Relaxed crystal structures

Sc2NiAs2 (P63mc), relaxed in r2SCAN:
{"group": "P6_3mc", "cell": {"a": 3.994, "c": 12.685}, "sites": [["Sc", "2b", "1/3", "2/3", 0], ["Sc", "2b", "1/3", "2/3", 0.2675], ["Ni", "2a", 0, 0, 0.099], ["As", "2a", 0, 0, 0.3924], ["As", "2b", "1/3", "2/3", 0.644]]}

K2NiAs2 (Cmcm), relaxed in r2SCAN:
{"group": "Cmcm", "cell": {"a": 12.974, "b": 6.822, "c": 6.33}, "sites": [["K", "8g", 0.1464, 0.6809, 0.25], ["Ni", "4a", 0, 0, 0], ["As", "8g", 0.093, 0.1802, 0.25]]}

K2NiAs2 (Cmcm), relaxed in r2SCAN:
{"group": "Cmcm", "cell": {"a": 9.982, "b": 8.144, "c": 6.273}, "sites": [["K", "8g", 0.1959, 0.4669, 0.25], ["Ni", "4c", 0, 0.0129, 0.25], ["As", "8f", 0, 0.7872, 0.0221]]}

Cs2NiAs2 (Cmcm), relaxed in r2SCAN:
{"group": "Cmcm", "cell": {"a": 13.888, "b": 7.465, "c": 6.575}, "sites": [["Cs", "8g", 0.1482, 0.6717, 0.25], ["Ni", "4a", 0, 0, 0], ["As", "8g", 0.0866, 0.1565, 0.25]]}

Na2NiAs2 (Cmcm), relaxed in r2SCAN:
{"group": "Cmcm", "cell": {"a": 12.059, "b": 6.149, "c": 5.956}, "sites": [["Na", "8g", 0.1453, 0.7009, 0.25], ["Ni", "4a", 0, 0, 0], ["As", "8g", 0.1001, 0.214, 0.25]]}

Cs2NiAs2 (Pnma), relaxed in r2SCAN:
{"group": "Pbnm", "cell": {"a": 13.684, "b": 7.466, "c": 6.561}, "sites": [["Cs", "4c", 0.8295, 0.7251, 0.25], ["Cs", "4c", 0.1213, 0.6136, 0.25], ["Ni", "4a", 0, 0, 0], ["As", "4c", 0.109, 0.1006, 0.25], ["As", "4c", 0.9413, 0.1986, 0.25]]}

Cs2NiAs2 (I4/mmm), relaxed in r2SCAN:
{"group": "I4/mmm", "cell": {"a": 11.013, "c": 12.368}, "sites": [["Cs", "16n", 0, 0.2662, 0.3319], ["Ni", "8i", 0.175, 0, 0], ["As", "16m", 0.1811, 0.1811, 0.0975]]}
